Relaxed structures from a DFT study of Ru(tmm)(CO) adsorbed on Ru(0001)

They can include metastable forms and reference structures, such as a clean host or a free molecule. Learned potentials proposed many of the starting structures, and made any amorphous part.

A slab (C5H6ORu65), relaxed in rev-vdW-DF2 with the first 32 atoms held:
77
Lattice="10.8425 0 0 -5.4212 9.3898 0 0 0 25" pbc="T T F"
Ru 0 1.565 6
Ru 2.711 1.565 6
Ru 5.421 1.565 6
Ru 8.132 1.565 6
Ru -1.355 3.912 6
Ru 1.355 3.912 6
Ru 4.066 3.912 6
Ru 6.777 3.912 6
Ru -2.711 6.26 6
Ru 0 6.26 6
Ru 2.711 6.26 6
Ru 5.421 6.26 6
Ru -4.066 8.607 6
Ru -1.355 8.607 6
Ru 1.355 8.607 6
Ru 4.066 8.607 6
Ru 1.355 0.783 8.138
Ru 4.066 0.783 8.138
Ru 6.777 0.783 8.138
Ru 9.487 0.783 8.138
Ru 0 3.13 8.138
Ru 2.711 3.13 8.138
Ru 5.421 3.13 8.138
Ru 8.132 3.13 8.138
Ru -1.355 5.477 8.138
Ru 1.355 5.477 8.138
Ru 4.066 5.477 8.138
Ru 6.777 5.477 8.138
Ru -2.711 7.825 8.138
Ru 0 7.825 8.138
Ru 2.711 7.825 8.138
Ru 5.421 7.825 8.138
Ru 8.146 1.568 10.237
Ru 0.015 1.562 10.278
Ru 2.721 1.561 10.264
Ru 5.43 1.557 10.259
Ru -1.353 3.906 10.27
Ru 1.349 3.914 10.275
Ru 4.075 3.909 10.276
Ru 6.78 3.914 10.259
Ru -2.707 6.262 10.273
Ru 0.011 6.256 10.254
Ru 2.715 6.266 10.276
Ru 5.424 6.253 10.261
Ru -4.062 8.603 10.274
Ru -1.35 8.604 10.286
Ru 1.35 8.614 10.251
Ru 4.063 8.603 10.257
Ru 1.327 0.75 12.326
Ru 9.508 0.795 12.321
Ru 6.814 0.885 12.349
Ru -0.033 3.135 12.325
Ru 8.135 3.098 12.315
Ru 1.34 5.45 12.325
Ru -1.345 5.494 12.329
Ru 4.071 5.488 12.32
Ru 6.788 5.494 12.321
Ru -2.736 7.803 12.338
Ru 5.423 7.818 12.322
Ru 4.027 0.826 12.442
Ru 2.685 3.13 12.354
Ru 5.454 3.141 12.373
Ru -0.115 7.74 12.385
Ru 2.756 7.787 12.43
C 3.159 1.818 14.25
Ru 0.947 8.845 14.206
H 2.7 2.871 14.3
C 2.601 7.635 14.406
C 5.287 3.089 14.533
C 4.543 1.841 14.683
H 2.478 1.134 14.773
H 4.704 3.982 14.806
H 6.272 3.089 15.013
C 5.123 0.696 15.374
O 3 7.241 15.457
H -1.049 9.385 15.776
H 5.873 0.988 16.133

A slab (C5H6ORu65), relaxed in rev-vdW-DF2 with the first 32 atoms held:
77
Lattice="10.8425 0 0 -5.4212 9.3898 0 0 0 25" pbc="T T F"
Ru 0 1.565 6
Ru 2.711 1.565 6
Ru 5.421 1.565 6
Ru 8.132 1.565 6
Ru -1.355 3.912 6
Ru 1.355 3.912 6
Ru 4.066 3.912 6
Ru 6.777 3.912 6
Ru -2.711 6.26 6
Ru 0 6.26 6
Ru 2.711 6.26 6
Ru 5.421 6.26 6
Ru -4.066 8.607 6
Ru -1.355 8.607 6
Ru 1.355 8.607 6
Ru 4.066 8.607 6
Ru 1.355 0.783 8.138
Ru 4.066 0.783 8.138
Ru 6.777 0.783 8.138
Ru 9.487 0.783 8.138
Ru 0 3.13 8.138
Ru 2.711 3.13 8.138
Ru 5.421 3.13 8.138
Ru 8.132 3.13 8.138
Ru -1.355 5.477 8.138
Ru 1.355 5.477 8.138
Ru 4.066 5.477 8.138
Ru 6.777 5.477 8.138
Ru -2.711 7.825 8.138
Ru 0 7.825 8.138
Ru 2.711 7.825 8.138
Ru 5.421 7.825 8.138
Ru 6.782 3.889 10.243
Ru -1.333 8.614 10.243
Ru -0.001 1.563 10.276
Ru 2.712 1.568 10.279
Ru 5.426 1.563 10.267
Ru 8.137 1.555 10.271
Ru -1.354 3.918 10.274
Ru 1.361 3.909 10.27
Ru 4.064 3.909 10.279
Ru 5.426 6.248 10.278
Ru -2.716 6.263 10.268
Ru -0.004 6.256 10.274
Ru 2.712 6.262 10.276
Ru -4.053 8.61 10.277
Ru 1.367 8.608 10.271
Ru 4.071 8.605 10.263
Ru 4.078 0.777 12.327
Ru 6.755 0.795 12.324
Ru 2.707 3.132 12.328
Ru 5.433 3.122 12.327
Ru 8.136 3.106 12.322
Ru -0.013 3.179 12.328
Ru 6.685 5.342 12.34
Ru 1.307 5.465 12.328
Ru 0.023 7.833 12.323
Ru -2.639 7.972 12.34
Ru 1.355 0.824 12.359
Ru 9.511 0.814 12.364
Ru -1.341 5.469 12.363
Ru 4.03 5.457 12.358
Ru 2.695 7.788 12.364
Ru 5.436 7.817 12.457
Ru -3.306 6.603 14.193
C 4.028 7.198 14.179
C 5.268 9.347 14.178
H 9.706 0.513 14.358
H 3.055 7.773 14.357
H 0.667 0.545 14.636
H 3.929 6.193 14.636
C 5.204 7.951 14.643
C -2.012 5.856 15.332
C 6.168 7.395 15.593
O -1.204 5.388 16.025
H 5.778 6.572 16.207
H -4.153 8.145 16.204

A slab (C5H6ORu65), relaxed in rev-vdW-DF2 with the first 32 atoms held:
77
Lattice="10.8425 0 0 -5.4212 9.3898 0 0 0 25" pbc="T T F"
Ru 0 1.565 6
Ru 2.711 1.565 6
Ru 5.421 1.565 6
Ru 8.132 1.565 6
Ru -1.355 3.912 6
Ru 1.355 3.912 6
Ru 4.066 3.912 6
Ru 6.777 3.912 6
Ru -2.711 6.26 6
Ru 0 6.26 6
Ru 2.711 6.26 6
Ru 5.421 6.26 6
Ru -4.066 8.607 6
Ru -1.355 8.607 6
Ru 1.355 8.607 6
Ru 4.066 8.607 6
Ru 1.355 0.783 8.138
Ru 4.066 0.783 8.138
Ru 6.777 0.783 8.138
Ru 9.487 0.783 8.138
Ru 0 3.13 8.138
Ru 2.711 3.13 8.138
Ru 5.421 3.13 8.138
Ru 8.132 3.13 8.138
Ru -1.355 5.477 8.138
Ru 1.355 5.477 8.138
Ru 4.066 5.477 8.138
Ru 6.777 5.477 8.138
Ru -2.711 7.825 8.138
Ru 0 7.825 8.138
Ru 2.711 7.825 8.138
Ru 5.421 7.825 8.138
Ru 0.006 6.256 10.242
Ru 1.351 8.611 10.24
Ru 0.012 1.562 10.272
Ru 2.728 1.559 10.283
Ru 5.43 1.556 10.272
Ru 8.14 1.566 10.26
Ru -1.34 3.909 10.266
Ru 1.36 3.928 10.293
Ru 4.07 3.896 10.262
Ru 6.786 3.911 10.271
Ru -2.702 6.26 10.27
Ru 2.717 6.259 10.251
Ru 5.436 6.26 10.278
Ru -4.073 8.602 10.274
Ru -1.356 8.611 10.278
Ru 4.069 8.598 10.259
Ru 6.78 0.745 12.314
Ru 4.113 0.781 12.329
Ru 5.443 3.136 12.321
Ru 8.132 3.149 12.316
Ru -0.021 3.151 12.325
Ru 4.221 5.412 12.348
Ru -1.32 5.463 12.326
Ru 6.821 5.461 12.332
Ru -2.674 7.794 12.321
Ru -0.009 7.817 12.318
Ru 2.684 7.92 12.332
Ru 1.385 0.75 12.35
Ru 9.468 0.81 12.368
Ru 2.724 3.089 12.367
Ru 1.339 5.487 12.442
Ru 5.429 7.848 12.506
C 2.377 4.73 14.018
Ru 3.231 6.542 14.229
H 1.341 0.512 14.309
C -4.573 8.866 14.289
C 9.601 0.814 14.535
O 2.456 3.665 14.634
C 4.891 8.946 14.74
H -0.635 1.697 14.791
H -3.907 8.175 14.822
H 8.613 0.858 15.006
C 4.293 7.851 15.491
H 5.029 7.171 15.953
H 3.51 8.176 16.198

A slab (C5H6ORu65), relaxed in rev-vdW-DF2 with the first 32 atoms held:
77
Lattice="10.8425 0 0 -5.4212 9.3898 0 0 0 25" pbc="T T F"
Ru 0 1.565 6
Ru 2.711 1.565 6
Ru 5.421 1.565 6
Ru 8.132 1.565 6
Ru -1.355 3.912 6
Ru 1.355 3.912 6
Ru 4.066 3.912 6
Ru 6.777 3.912 6
Ru -2.711 6.26 6
Ru 0 6.26 6
Ru 2.711 6.26 6
Ru 5.421 6.26 6
Ru -4.066 8.607 6
Ru -1.355 8.607 6
Ru 1.355 8.607 6
Ru 4.066 8.607 6
Ru 1.355 0.783 8.138
Ru 4.066 0.783 8.138
Ru 6.777 0.783 8.138
Ru 9.487 0.783 8.138
Ru 0 3.13 8.138
Ru 2.711 3.13 8.138
Ru 5.421 3.13 8.138
Ru 8.132 3.13 8.138
Ru -1.355 5.477 8.138
Ru 1.355 5.477 8.138
Ru 4.066 5.477 8.138
Ru 6.777 5.477 8.138
Ru -2.711 7.825 8.138
Ru 0 7.825 8.138
Ru 2.711 7.825 8.138
Ru 5.421 7.825 8.138
Ru 4.068 3.891 10.235
Ru 2.725 6.269 10.244
Ru 1.338 8.61 10.232
Ru 0.006 1.557 10.284
Ru 2.719 1.56 10.275
Ru 5.434 1.563 10.261
Ru 8.144 1.564 10.271
Ru -1.357 3.91 10.263
Ru 1.371 3.933 10.277
Ru 6.788 3.904 10.275
Ru 5.428 6.248 10.264
Ru -2.699 6.261 10.276
Ru 0.037 6.251 10.289
Ru -4.068 8.607 10.282
Ru -1.354 8.601 10.278
Ru 4.07 8.604 10.268
Ru 1.39 0.765 12.321
Ru 4.096 0.761 12.32
Ru 6.769 0.763 12.315
Ru 8.113 3.13 12.323
Ru -0.016 3.162 12.342
Ru 5.436 3.152 12.314
Ru 4.181 5.398 12.344
Ru -1.371 5.5 12.316
Ru 6.804 5.472 12.334
Ru -2.721 7.827 12.328
Ru -0.009 7.846 12.326
Ru 2.643 7.919 12.341
Ru 9.483 0.813 12.378
Ru 2.741 3.094 12.36
Ru 5.46 7.8 12.442
Ru 1.351 5.446 12.514
C 4.213 8.489 13.954
Ru 3.462 6.627 14.247
H -0.032 3.358 14.266
C 0.469 4.401 14.263
C 2.552 3.05 14.518
O 9.608 0.158 14.602
H 1.936 2.165 14.748
C 1.834 4.302 14.746
H -0.206 5.075 14.808
H 3.529 2.991 15.011
C 2.409 5.375 15.536
H 1.672 6.047 16.005
H 3.206 5.051 16.228

A slab (C5H6ORu65), relaxed in rev-vdW-DF2 with the first 32 atoms held:
77
Lattice="10.8425 0 0 -5.4212 9.3898 0 0 0 25" pbc="T T F"
Ru 0 1.565 6
Ru 2.711 1.565 6
Ru 5.421 1.565 6
Ru 8.132 1.565 6
Ru -1.355 3.912 6
Ru 1.355 3.912 6
Ru 4.066 3.912 6
Ru 6.777 3.912 6
Ru -2.711 6.26 6
Ru 0 6.26 6
Ru 2.711 6.26 6
Ru 5.421 6.26 6
Ru -4.066 8.607 6
Ru -1.355 8.607 6
Ru 1.355 8.607 6
Ru 4.066 8.607 6
Ru 1.355 0.783 8.138
Ru 4.066 0.783 8.138
Ru 6.777 0.783 8.138
Ru 9.487 0.783 8.138
Ru 0 3.13 8.138
Ru 2.711 3.13 8.138
Ru 5.421 3.13 8.138
Ru 8.132 3.13 8.138
Ru -1.355 5.477 8.138
Ru 1.355 5.477 8.138
Ru 4.066 5.477 8.138
Ru 6.777 5.477 8.138
Ru -2.711 7.825 8.138
Ru 0 7.825 8.138
Ru 2.711 7.825 8.138
Ru 5.421 7.825 8.138
Ru 8.127 1.568 10.25
Ru -0.001 1.563 10.265
Ru 2.716 1.558 10.27
Ru 5.422 1.564 10.264
Ru -1.347 3.904 10.262
Ru 1.36 3.908 10.284
Ru 4.076 3.907 10.273
Ru 6.778 3.912 10.263
Ru -2.705 6.256 10.269
Ru 0.001 6.259 10.266
Ru 2.717 6.258 10.284
Ru 5.43 6.259 10.27
Ru -4.065 8.607 10.261
Ru -1.349 8.605 10.269
Ru 1.366 8.604 10.262
Ru 4.067 8.609 10.265
Ru 1.389 0.787 12.328
Ru 4.066 0.751 12.326
Ru 0.023 3.143 12.341
Ru 2.686 3.128 12.324
Ru -1.367 5.456 12.327
Ru 1.351 5.48 12.327
Ru 4.056 5.5 12.324
Ru 6.804 5.493 12.326
Ru -2.708 7.823 12.329
Ru 0.013 7.845 12.326
Ru 2.711 7.799 12.341
Ru 5.434 7.794 12.328
Ru 6.705 0.738 12.363
Ru 9.56 0.74 12.448
Ru 5.4 3.141 12.391
Ru 8.135 3.214 12.364
Ru 7.969 1.658 14.327
C 9.767 0.616 14.392
C 5.128 3.293 14.569
H 4.164 2.813 14.799
H 5.059 4.367 14.801
H 5.42 0.631 15.286
C 6.218 2.663 15.349
H 7.574 4.374 15.299
O 10.311 0.298 15.401
C 6.251 1.262 15.61
C 7.444 3.337 15.617
H 6.809 0.894 16.48
H 8.042 3.035 16.486

A slab (C5H6ORu65), relaxed in rev-vdW-DF2 with the first 32 atoms held:
77
Lattice="10.8425 0 0 -5.4212 9.3898 0 0 0 25" pbc="T T F"
Ru 0 1.565 6
Ru 2.711 1.565 6
Ru 5.421 1.565 6
Ru 8.132 1.565 6
Ru -1.355 3.912 6
Ru 1.355 3.912 6
Ru 4.066 3.912 6
Ru 6.777 3.912 6
Ru -2.711 6.26 6
Ru 0 6.26 6
Ru 2.711 6.26 6
Ru 5.421 6.26 6
Ru -4.066 8.607 6
Ru -1.355 8.607 6
Ru 1.355 8.607 6
Ru 4.066 8.607 6
Ru 1.355 0.783 8.138
Ru 4.066 0.783 8.138
Ru 6.777 0.783 8.138
Ru 9.487 0.783 8.138
Ru 0 3.13 8.138
Ru 2.711 3.13 8.138
Ru 5.421 3.13 8.138
Ru 8.132 3.13 8.138
Ru -1.355 5.477 8.138
Ru 1.355 5.477 8.138
Ru 4.066 5.477 8.138
Ru 6.777 5.477 8.138
Ru -2.711 7.825 8.138
Ru 0 7.825 8.138
Ru 2.711 7.825 8.138
Ru 5.421 7.825 8.138
Ru 6.776 3.899 10.249
Ru 5.446 6.266 10.249
Ru 4.064 8.601 10.25
Ru 0.005 1.564 10.279
Ru 2.72 1.564 10.279
Ru 5.431 1.559 10.274
Ru 8.142 1.563 10.275
Ru -1.349 3.91 10.28
Ru 1.359 3.908 10.264
Ru 4.072 3.915 10.257
Ru -2.711 6.244 10.278
Ru 0.009 6.259 10.279
Ru 2.723 6.255 10.258
Ru -4.076 8.611 10.274
Ru -1.341 8.608 10.268
Ru 1.362 8.611 10.274
Ru 6.812 0.803 12.328
Ru 9.493 0.753 12.33
Ru 0.009 3.132 12.33
Ru 2.699 3.148 12.319
Ru 5.428 3.101 12.324
Ru 8.11 3.147 12.328
Ru 1.369 5.454 12.317
Ru 2.693 7.841 12.324
Ru 1.363 0.822 12.359
Ru 4.058 0.821 12.359
Ru 4.016 5.444 12.417
Ru 6.858 5.389 12.381
Ru -1.325 5.467 12.358
Ru -2.688 7.84 12.389
Ru 0.03 7.787 12.358
Ru 5.387 7.939 12.383
Ru 5.81 6.493 14.223
C -1.271 7.206 14.177
C -2.521 9.365 14.181
H 3.883 0.528 14.359
C 4.042 5.481 14.412
H -0.301 7.779 14.361
H -1.186 6.209 14.648
C -2.458 7.96 14.581
H 2.081 0.549 14.654
C -3.506 7.349 15.397
O 3.539 5.198 15.454
H -3.146 6.498 16
H -4.058 8.081 16.012
